Relaxed crystal structures

Cu2BeSnTe4 (I-4), relaxed in HSE06:
{"group": "I-4", "cell": {"a": 6.039, "c": 11.918}, "sites": [["Cu", "2a", 0, 0, 0], ["Cu", "2c", 0, 0.5, 0.25], ["Be", "2b", 0, 0, 0.5], ["Sn", "2d", 0, 0.5, 0.75], ["Te", "8g", 0.2262, 0.2527, 0.3863]]}

Cu2Al2TeS3 (C2), relaxed in HSE06:
{"group": "C2", "cell": {"a": 12.064, "b": 5.51, "c": 5.547, "beta": 116.18}, "sites": [["Cu", "4c", 0.1368, 0, 0.8614], ["Al", "4c", 0.1319, 0.5426, 0.3993], ["Te", "2a", 0, 0.2689, 0], ["S", "2b", 0, 0.7678, 0.5], ["S", "4c", 0.2501, 0.2793, 0.7342]]}

AgCuInGaTe4 (I-4), relaxed in HSE06:
{"group": "I-4", "cell": {"a": 6.309, "c": 12.334}, "sites": [["Ag", "2a", 0, 0, 0], ["Cu", "2c", 0, 0.5, 0.25], ["In", "2d", 0, 0.5, 0.75], ["Ga", "2b", 0, 0, 0.5], ["Te", "8g", 0.226, 0.2534, 0.3747]]}

Cu2InGaTe4 (I-4), relaxed in HSE06:
{"group": "I-4", "cell": {"a": 6.155, "c": 12.29}, "sites": [["Cu", "2a", 0, 0, 0], ["Cu", "2c", 0, 0.5, 0.25], ["In", "2d", 0, 0.5, 0.75], ["Ga", "2b", 0, 0, 0.5], ["Te", "8g", 0.2378, 0.2669, 0.3798]]}
